Relaxed surfaces of PbZrO4 (Pnc2)

Miller indices refer to the conventional cell with roughly a = 5.4 Å, b = 5.0 Å, c = 5.9 Å. A slab's termination, or an adsorbate's site, needn't be the most stable one. Unless it was free, the lattice is the bulk crystal's, which may come from another functional.

A (010) slab with H2O added as an adsorbate (2 H, 33 O, 8 Pb and 8 Zr atoms), relaxed in r2SCAN with the first 16 atoms held:
51
Lattice="5.3389 5.8112 0 -5.3389 5.8112 0 0 0 25.3086" pbc="T T F"
O -3.024 6.585 6.217
O 2.426 6.39 6.322
O -1.667 7.186 6.321
O 1.315 7.381 6.41
Pb -0.11 5.467 7.096
Pb -0.068 10.482 7.536
Zr -2.785 7.375 8.048
Zr 2.501 7.312 8.111
O 1.47 3.301 8.73
O -1.41 2.781 8.83
O 3.567 5.652 8.798
O -1.762 5.776 8.837
O -4.43 6.345 8.833
O -1.304 8.673 8.828
O 1.425 9.214 8.791
O 0.992 6.317 9.066
Zr 2.728 4.305 10.024
Pb 0.107 2.04 10.118
Zr -2.506 4.352 10.055
Pb 0.137 7.926 10.228
O -0.774 3.842 11.109
O -0.814 9.689 11.134
O 1.97 2.479 11.154
O 1.98 8.332 11.278
O -3.385 5.382 11.581
O 2.016 5.387 11.597
O -0.828 6.731 11.644
O -0.765 0.945 11.726
Pb 0.166 4.975 12.628
Zr -2.586 7.24 12.697
Pb 0.124 10.741 12.707
Zr 2.792 7.178 12.771
O -1.772 8.711 13.81
O 0.932 3.416 13.908
O -1.399 5.734 13.864
O -1.817 2.746 14.041
O 3.966 5.723 14.036
O 1.432 6.215 14.022
O -3.902 6.333 14.043
O 0.914 9.414 14.18
Zr 2.496 4.445 14.849
Zr -2.676 4.515 14.83
Pb -0.067 1.832 15.272
Pb -0.429 7.883 15.465
O 2.669 2.942 16.364
O 3.693 4.023 16.461
O -1.534 4.138 16.489
H -0.001 4.755 16.522
O 0.98 4.996 16.557
O -2.485 5.27 16.673
H 1.334 4.496 17.305

A (010) slab with H2O added as an adsorbate (2 H, 33 O, 8 Pb and 8 Zr atoms), relaxed in r2SCAN with the first 16 atoms held:
51
Lattice="5.3389 5.8112 0 -5.3389 5.8112 0 0 0 25.3086" pbc="T T F"
O -3.024 6.585 6.217
O 2.426 6.39 6.322
O -1.667 7.186 6.321
O 1.315 7.381 6.41
Pb -0.11 5.467 7.096
Pb -0.068 10.482 7.536
Zr -2.785 7.375 8.048
Zr 2.501 7.312 8.111
O 1.47 3.301 8.73
O -1.41 2.781 8.83
O 3.567 5.652 8.798
O -1.762 5.776 8.837
O -4.43 6.345 8.833
O -1.304 8.673 8.828
O 1.425 9.214 8.791
O 0.992 6.317 9.066
Zr -2.486 4.331 10.038
Zr 2.704 4.33 10.042
Pb 0.127 2.07 10.111
Pb 0.132 7.924 10.226
O -0.753 3.866 11.111
O -0.866 9.667 11.136
O 1.978 2.487 11.198
O 2.007 8.317 11.212
O -3.33 5.421 11.543
O -0.828 0.975 11.655
O 1.994 5.371 11.66
O -0.764 6.757 11.724
Pb 0.13 10.841 12.564
Pb 0.133 4.958 12.709
Zr -2.535 7.227 12.722
Zr 2.742 7.214 12.785
O 0.935 9.319 13.805
O 0.908 3.454 14.006
O -1.416 5.69 13.964
O 4.021 5.766 13.97
O -3.941 6.335 13.97
O -1.807 8.609 13.996
O -1.803 2.732 14.057
O 1.466 6.214 14.106
Zr -2.866 4.453 14.74
Zr 2.584 4.458 14.769
Pb -0.09 1.777 15.277
Pb -0.215 8.002 15.598
O 3.741 4.184 16.457
O -2.801 3.688 16.583
O -3.582 4.947 16.569
O 2.317 3.789 16.656
H -2.614 6.307 17.047
O -2.035 7.107 17.077
H -2.602 7.899 17.169

A (010) slab with H2O added as an adsorbate (2 H, 33 O, 8 Pb and 8 Zr atoms), relaxed in r2SCAN with the first 16 atoms held:
51
Lattice="5.3389 5.8112 0 -5.3389 5.8112 0 0 0 25.3086" pbc="T T F"
O -3.024 6.585 6.217
O 2.426 6.39 6.322
O -1.667 7.186 6.321
O 1.315 7.381 6.41
Pb -0.11 5.467 7.096
Pb -0.068 10.482 7.536
Zr -2.785 7.375 8.048
Zr 2.501 7.312 8.111
O 1.47 3.301 8.73
O -1.41 2.781 8.83
O 3.567 5.652 8.798
O -1.762 5.776 8.837
O -4.43 6.345 8.833
O -1.304 8.673 8.828
O 1.425 9.214 8.791
O 0.992 6.317 9.066
Zr -2.506 4.342 10.03
Zr 2.72 4.31 10.042
Pb 0.129 2.045 10.124
Pb 0.126 7.923 10.224
O -0.767 3.85 11.077
O 2.01 2.466 11.185
O 2.04 8.298 11.168
O -0.839 9.678 11.156
O -3.354 5.439 11.53
O -0.776 0.963 11.723
O 2 5.384 11.651
O -0.774 6.801 11.739
Pb 0.116 4.951 12.628
Zr 2.772 7.235 12.737
Pb 0.196 10.756 12.652
Zr -2.558 7.229 12.787
O 0.97 3.397 13.83
O -1.445 5.644 13.843
O 1.105 9.165 13.763
O 3.993 5.675 13.987
O -1.752 2.681 14.071
O -3.898 6.239 14.064
O 1.438 6.224 14.074
O -1.809 8.587 14.143
Zr 2.525 4.445 14.734
Zr -2.714 4.385 14.935
Pb -0.079 1.789 15.288
Pb 0.149 7.734 15.407
O -1.026 4.522 16.334
O -4.08 4.456 16.434
O 1.925 8.945 16.482
O 1.43 3.919 16.596
H 0.501 4.388 16.563
O 2.523 4.908 16.706
H -1.394 4.273 17.192

A (010) slab with H2O added as an adsorbate (2 H, 33 O, 8 Pb and 8 Zr atoms), relaxed in r2SCAN with the first 16 atoms held:
51
Lattice="5.3389 5.8112 0 -5.3389 5.8112 0 0 0 25.3086" pbc="T T F"
O -3.024 6.585 6.217
O 2.426 6.39 6.322
O -1.667 7.186 6.321
O 1.315 7.381 6.41
Pb -0.11 5.467 7.096
Pb -0.068 10.482 7.536
Zr -2.785 7.375 8.048
Zr 2.501 7.312 8.111
O 1.47 3.301 8.73
O -1.41 2.781 8.83
O 3.567 5.652 8.798
O -1.762 5.776 8.837
O -4.43 6.345 8.833
O -1.304 8.673 8.828
O 1.425 9.214 8.791
O 0.992 6.317 9.066
Zr -2.506 4.341 10.033
Zr 2.718 4.314 10.042
Pb 0.134 2.059 10.114
Pb 0.125 7.916 10.228
O -0.763 3.859 11.075
O 2.028 2.454 11.159
O 2.035 8.298 11.18
O -0.845 9.672 11.151
O -3.353 5.426 11.547
O -0.781 0.977 11.7
O 2.01 5.383 11.658
O -0.773 6.786 11.745
Pb 0.127 4.938 12.647
Pb 0.163 10.788 12.623
Zr -2.551 7.249 12.778
Zr 2.784 7.239 12.752
O 0.998 3.331 13.764
O 1.073 9.203 13.759
O -1.413 5.652 13.898
O 4.021 5.72 13.993
O -1.746 2.719 14.07
O -3.887 6.24 14.053
O 1.447 6.245 14.08
O -1.77 8.582 14.105
Zr 2.53 4.426 14.746
Zr -2.779 4.397 14.857
Pb -0.028 1.775 15.274
Pb 0.137 7.759 15.394
O 1.395 4.036 16.419
O -4.004 4.511 16.463
O -1.119 4.692 16.515
O 1.984 8.992 16.456
H -0.12 4.606 16.563
O 2.707 4.665 16.715
H -1.485 4.319 17.327

A (010) slab (32 O, 8 Pb and 8 Zr atoms), relaxed in r2SCAN with the first 16 atoms held:
48
Lattice="5.3389 5.8112 0 -5.3389 5.8112 0 0 0 25.3086" pbc="T T F"
O -3.024 6.585 6.217
O 2.426 6.39 6.322
O -1.667 7.186 6.321
O 1.315 7.381 6.41
Pb -0.11 5.467 7.096
Pb -0.068 10.482 7.536
Zr -2.785 7.375 8.048
Zr 2.501 7.312 8.111
O 1.47 3.301 8.73
O -1.41 2.781 8.83
O 3.567 5.652 8.798
O -1.762 5.776 8.837
O -4.43 6.345 8.833
O -1.304 8.673 8.828
O 1.425 9.214 8.791
O 0.992 6.317 9.066
Zr -2.487 4.331 10.037
Zr 2.707 4.327 10.041
Pb 0.134 2.076 10.112
Pb 0.126 7.917 10.225
O -0.745 3.877 11.1
O -0.856 9.672 11.128
O 1.994 2.471 11.202
O 2.015 8.305 11.187
O -0.833 0.975 11.641
O -3.327 5.406 11.562
O 1.996 5.368 11.657
O -0.767 6.764 11.738
Pb 0.132 10.847 12.553
Pb 0.126 4.961 12.711
Zr 2.731 7.213 12.764
Zr -2.515 7.254 12.766
O 0.968 9.249 13.743
O -1.769 2.754 13.996
O 0.92 3.426 13.974
O -1.428 5.677 13.967
O 4.043 5.779 13.965
O -3.923 6.308 14.002
O -1.773 8.67 13.977
O 1.472 6.214 14.09
Zr -2.852 4.4 14.697
Zr 2.563 4.482 14.753
Pb -0.078 1.765 15.268
Pb -0.111 8.369 15.701
O -4.005 4.469 16.415
O -2.916 3.451 16.472
O 3.692 4.304 16.472
O 2.331 3.718 16.594

A (010) slab with NH3 added as an adsorbate (3 H, 1 N, 32 O, 8 Pb and 8 Zr atoms), relaxed in r2SCAN with the first 16 atoms held:
52
Lattice="5.3389 5.8112 0 -5.3389 5.8112 0 0 0 25.3086" pbc="T T F"
O -3.024 6.585 6.217
O 2.426 6.39 6.322
O -1.667 7.186 6.321
O 1.315 7.381 6.41
Pb -0.11 5.467 7.096
Pb -0.068 10.482 7.536
Zr -2.785 7.375 8.048
Zr 2.501 7.312 8.111
O 1.47 3.301 8.73
O -1.41 2.781 8.83
O 3.567 5.652 8.798
O -1.762 5.776 8.837
O -4.43 6.345 8.833
O -1.304 8.673 8.828
O 1.425 9.214 8.791
O 0.992 6.317 9.066
Zr -2.497 4.336 10.033
Zr 2.722 4.321 10.049
Pb 0.132 2.068 10.102
Pb 0.122 7.918 10.23
O -0.752 3.867 11.081
O 1.986 2.483 11.187
O 1.977 8.325 11.239
O -0.827 9.681 11.155
O -3.345 5.395 11.552
O -0.782 0.957 11.653
O 1.992 5.37 11.656
O -0.797 6.736 11.709
Pb 0.117 4.953 12.674
Zr -2.581 7.197 12.722
Zr 2.811 7.209 12.739
Pb 0.158 10.808 12.655
O -1.838 2.9 13.87
O -1.774 8.613 13.923
O 0.91 3.463 13.956
O -1.341 5.766 14.012
O 3.993 5.775 13.955
O -3.884 6.263 14.006
O 1.462 6.29 14.105
O 0.898 9.382 14.092
Zr 2.604 4.421 14.759
Zr -2.787 4.551 14.919
Pb -0.082 7.74 15.283
Pb -0.295 2.101 15.355
O -1.484 3.914 16.432
O -2.818 3.267 16.517
O 3.558 4.163 16.511
O 2.177 3.597 16.554
N -3.135 6.034 16.827
H -3.047 7.051 16.775
H -4.027 5.842 17.276
H -2.426 5.684 17.468

A (010) slab with NH3 added as an adsorbate (3 H, 1 N, 32 O, 8 Pb and 8 Zr atoms), relaxed in r2SCAN with the first 16 atoms held:
52
Lattice="5.3389 5.8112 0 -5.3389 5.8112 0 0 0 25.3086" pbc="T T F"
O -3.024 6.585 6.217
O 2.426 6.39 6.322
O -1.667 7.186 6.321
O 1.315 7.381 6.41
Pb -0.11 5.467 7.096
Pb -0.068 10.482 7.536
Zr -2.785 7.375 8.048
Zr 2.501 7.312 8.111
O 1.47 3.301 8.73
O -1.41 2.781 8.83
O 3.567 5.652 8.798
O -1.762 5.776 8.837
O -4.43 6.345 8.833
O -1.304 8.673 8.828
O 1.425 9.214 8.791
O 0.992 6.317 9.066
Zr -2.484 4.328 10.036
Zr 2.705 4.329 10.042
Pb 0.129 2.071 10.114
Pb 0.128 7.92 10.226
O -0.745 3.871 11.108
O -0.869 9.661 11.141
O 1.984 2.485 11.205
O 2.02 8.306 11.188
O -3.316 5.425 11.543
O -0.83 0.968 11.651
O 1.992 5.372 11.659
O -0.755 6.766 11.744
Pb 0.141 10.839 12.556
Pb 0.133 4.955 12.714
Zr -2.531 7.23 12.739
Zr 2.727 7.214 12.776
O 0.976 9.276 13.732
O -1.761 2.725 14.018
O 0.933 3.448 13.994
O -1.417 5.68 13.976
O 4.027 5.755 13.965
O -3.937 6.322 13.979
O -1.807 8.587 14.05
O 1.468 6.209 14.111
Zr -2.858 4.412 14.716
Zr 2.585 4.471 14.781
Pb -0.085 1.777 15.261
Pb -0.201 8.041 15.634
O -2.787 3.564 16.531
O 3.723 4.212 16.491
O -3.657 4.767 16.532
O 2.283 3.86 16.677
H -2.551 6.23 17.231
N -1.937 7.038 17.365
H -2.52 7.868 17.477
H -1.452 6.888 18.242

A (010) slab with NH3 added as an adsorbate (3 H, 1 N, 32 O, 8 Pb and 8 Zr atoms), relaxed in r2SCAN with the first 16 atoms held:
52
Lattice="5.3389 5.8112 0 -5.3389 5.8112 0 0 0 25.3086" pbc="T T F"
O -3.024 6.585 6.217
O 2.426 6.39 6.322
O -1.667 7.186 6.321
O 1.315 7.381 6.41
Pb -0.11 5.467 7.096
Pb -0.068 10.482 7.536
Zr -2.785 7.375 8.048
Zr 2.501 7.312 8.111
O 1.47 3.301 8.73
O -1.41 2.781 8.83
O 3.567 5.652 8.798
O -1.762 5.776 8.837
O -4.43 6.345 8.833
O -1.304 8.673 8.828
O 1.425 9.214 8.791
O 0.992 6.317 9.066
Zr 2.728 4.312 10.037
Pb 0.132 2.07 10.107
Zr -2.516 4.353 10.052
Pb 0.122 7.918 10.224
O -0.77 3.86 11.102
O -0.84 9.672 11.144
O 1.943 2.503 11.238
O 2.012 8.314 11.187
O -3.344 5.371 11.614
O 1.993 5.396 11.594
O -0.77 0.934 11.666
O -0.816 6.769 11.702
Pb 0.135 4.989 12.637
Zr 2.802 7.198 12.685
Pb 0.118 10.783 12.67
Zr -2.554 7.274 12.805
O -1.768 2.819 13.891
O 0.916 9.258 13.907
O 3.971 5.746 14.013
O -1.333 5.793 13.991
O 1.426 6.315 13.955
O -1.851 8.679 13.999
O 0.879 3.619 14.094
O -3.899 6.282 14.093
Zr -2.764 4.424 14.733
Zr 2.497 4.594 14.956
Pb -0.142 1.986 15.343
Pb -0.061 7.632 15.282
O 2.202 3.239 16.533
O -3.199 3.576 16.501
O -1.808 4.118 16.482
N 2.277 5.937 16.646
H 2.446 6.937 16.725
O -1.733 9.423 16.755
H 3.495 4.451 17.264
H 1.828 5.648 17.509

A (010) slab with NH3 added as an adsorbate (3 H, 1 N, 32 O, 8 Pb and 8 Zr atoms), relaxed in r2SCAN with the first 16 atoms held:
52
Lattice="5.3389 5.8112 0 -5.3389 5.8112 0 0 0 25.3086" pbc="T T F"
O -3.024 6.585 6.217
O 2.426 6.39 6.322
O -1.667 7.186 6.321
O 1.315 7.381 6.41
Pb -0.11 5.467 7.096
Pb -0.068 10.482 7.536
Zr -2.785 7.375 8.048
Zr 2.501 7.312 8.111
O 1.47 3.301 8.73
O -1.41 2.781 8.83
O 3.567 5.652 8.798
O -1.762 5.776 8.837
O -4.43 6.345 8.833
O -1.304 8.673 8.828
O 1.425 9.214 8.791
O 0.992 6.317 9.066
Zr -2.492 4.341 10.041
Zr 2.722 4.31 10.032
Pb 0.123 2.053 10.119
Pb 0.142 7.935 10.224
O -0.756 3.86 11.097
O -0.821 9.704 11.108
O 1.999 2.467 11.168
O 2.029 8.302 11.223
O -3.377 5.419 11.54
O -0.784 0.993 11.728
O 2.034 5.377 11.661
O -0.785 6.757 11.675
Pb 0.14 10.787 12.635
Pb 0.155 4.97 12.654
Zr -2.548 7.192 12.714
Zr 2.762 7.211 12.793
O -1.43 5.662 13.835
O 0.989 9.259 13.839
O 0.911 3.387 13.892
O -1.772 8.667 13.856
O 4.04 5.761 14.014
O -1.838 2.725 14.147
O 1.475 6.19 14.093
O -3.863 6.263 14.093
Zr 2.557 4.413 14.718
Zr -2.747 4.435 14.851
Pb -0.017 1.83 15.299
Pb -0.171 8.105 15.527
O -1.448 4.612 16.439
O 1.305 9.793 16.424
O 2.231 3.498 16.492
O 3.605 4.073 16.458
H -3.55 3.956 17.273
N -1.747 4.315 17.803
H -0.979 3.726 18.12
H -1.62 5.194 18.299

A (010) slab with NH3 added as an adsorbate (3 H, 1 N, 32 O, 8 Pb and 8 Zr atoms), relaxed in r2SCAN with the first 16 atoms held:
52
Lattice="5.3389 5.8112 0 -5.3389 5.8112 0 0 0 25.3086" pbc="T T F"
O -3.024 6.585 6.217
O 2.426 6.39 6.322
O -1.667 7.186 6.321
O 1.315 7.381 6.41
Pb -0.11 5.467 7.096
Pb -0.068 10.482 7.536
Zr -2.785 7.375 8.048
Zr 2.501 7.312 8.111
O 1.47 3.301 8.73
O -1.41 2.781 8.83
O 3.567 5.652 8.798
O -1.762 5.776 8.837
O -4.43 6.345 8.833
O -1.304 8.673 8.828
O 1.425 9.214 8.791
O 0.992 6.317 9.066
Zr -2.496 4.337 10.033
Zr 2.721 4.321 10.049
Pb 0.13 2.067 10.104
Pb 0.124 7.92 10.229
O -0.755 3.866 11.083
O 1.984 2.485 11.184
O 1.975 8.324 11.243
O -0.827 9.683 11.154
O -3.348 5.396 11.549
O -0.783 0.958 11.658
O 1.99 5.371 11.653
O -0.8 6.738 11.701
Pb 0.115 4.96 12.672
Zr -2.584 7.196 12.716
Zr 2.808 7.204 12.743
Pb 0.156 10.805 12.66
O -1.847 2.896 13.878
O -1.778 8.62 13.907
O 0.899 3.464 13.953
O -1.345 5.77 14.002
O 3.987 5.766 13.955
O -3.886 6.266 14.002
O 1.457 6.283 14.104
O 0.896 9.389 14.106
Zr 2.594 4.412 14.757
Zr -2.783 4.559 14.924
Pb -0.102 7.75 15.291
Pb -0.297 2.108 15.363
O -1.45 3.951 16.426
O -2.783 3.307 16.544
O 2.185 3.503 16.524
O 3.539 4.131 16.51
N -3.127 6.066 16.828
H -3.035 7.084 16.772
H -4.014 5.879 17.285
H -2.414 5.71 17.458

A (010) slab with NH3 added as an adsorbate (3 H, 1 N, 32 O, 8 Pb and 8 Zr atoms), relaxed in r2SCAN with the first 16 atoms held:
52
Lattice="5.3389 5.8112 0 -5.3389 5.8112 0 0 0 25.3086" pbc="T T F"
O -3.024 6.585 6.217
O 2.426 6.39 6.322
O -1.667 7.186 6.321
O 1.315 7.381 6.41
Pb -0.11 5.467 7.096
Pb -0.068 10.482 7.536
Zr -2.785 7.375 8.048
Zr 2.501 7.312 8.111
O 1.47 3.301 8.73
O -1.41 2.781 8.83
O 3.567 5.652 8.798
O -1.762 5.776 8.837
O -4.43 6.345 8.833
O -1.304 8.673 8.828
O 1.425 9.214 8.791
O 0.992 6.317 9.066
Zr -2.494 4.34 10.049
Zr 2.722 4.315 10.035
Pb 0.128 2.067 10.11
Pb 0.127 7.92 10.223
O -0.75 3.867 11.114
O -0.834 9.682 11.125
O 1.955 2.486 11.219
O 2.004 8.32 11.204
O -3.351 5.382 11.588
O 1.995 5.382 11.613
O -0.789 0.945 11.664
O -0.793 6.752 11.698
Pb 0.118 10.795 12.639
Pb 0.154 4.972 12.694
Zr -2.548 7.212 12.742
Zr 2.768 7.183 12.716
O -1.774 2.811 13.906
O -1.864 8.703 13.882
O 0.89 9.282 13.919
O -1.375 5.747 13.958
O 4.003 5.785 13.994
O 1.455 6.275 14.021
O 0.895 3.577 14.149
O -3.894 6.276 14.086
Zr -2.766 4.397 14.756
Zr 2.572 4.57 14.931
Pb -0.116 1.921 15.293
Pb -0.288 7.931 15.356
O -1.395 9.807 16.404
O -1.859 4.098 16.526
O 2.127 9.278 16.51
O 2.625 3.332 16.561
N 2.217 6.075 16.836
H 2.298 7.094 16.777
H 1.33 5.881 17.289
H 2.931 5.729 17.471

A (010) slab (32 O, 8 Pb and 8 Zr atoms), relaxed in r2SCAN with the first 16 atoms held:
48
Lattice="5.3389 5.8112 0 -5.3389 5.8112 0 0 0 25.3086" pbc="T T F"
O -3.024 6.585 6.217
O 2.426 6.39 6.322
O -1.667 7.186 6.321
O 1.315 7.381 6.41
Pb -0.11 5.467 7.096
Pb -0.068 10.482 7.536
Zr -2.785 7.375 8.048
Zr 2.501 7.312 8.111
O 1.47 3.301 8.73
O -1.41 2.781 8.83
O 3.567 5.652 8.798
O -1.762 5.776 8.837
O -4.43 6.345 8.833
O -1.304 8.673 8.828
O 1.425 9.214 8.791
O 0.992 6.317 9.066
Zr -2.511 4.347 10.037
Zr 2.733 4.308 10.039
Pb 0.131 2.064 10.104
Pb 0.131 7.925 10.236
O -0.769 3.86 11.074
O -0.823 9.686 11.148
O 2.001 2.463 11.159
O 2.016 8.303 11.226
O -3.34 5.375 11.599
O 2.019 5.393 11.623
O -0.747 0.967 11.698
O -0.847 6.768 11.684
Pb 0.13 5.009 12.585
Pb 0.135 10.787 12.683
Zr -2.626 7.23 12.767
Zr 2.851 7.236 12.763
O 0.997 3.408 13.743
O -1.758 2.869 13.96
O 3.933 5.685 13.969
O -1.299 5.765 13.984
O 1.431 6.307 14.014
O -1.767 8.556 14.011
O 0.915 9.241 13.956
O -3.868 6.2 14.071
Zr 2.506 4.407 14.695
Zr -2.784 4.464 14.752
Pb -0.059 7.577 15.269
Pb -0.107 2.557 15.706
O 1.301 4.477 16.387
O 2.422 3.498 16.492
O -1.68 4.261 16.486
O -3.042 3.669 16.579
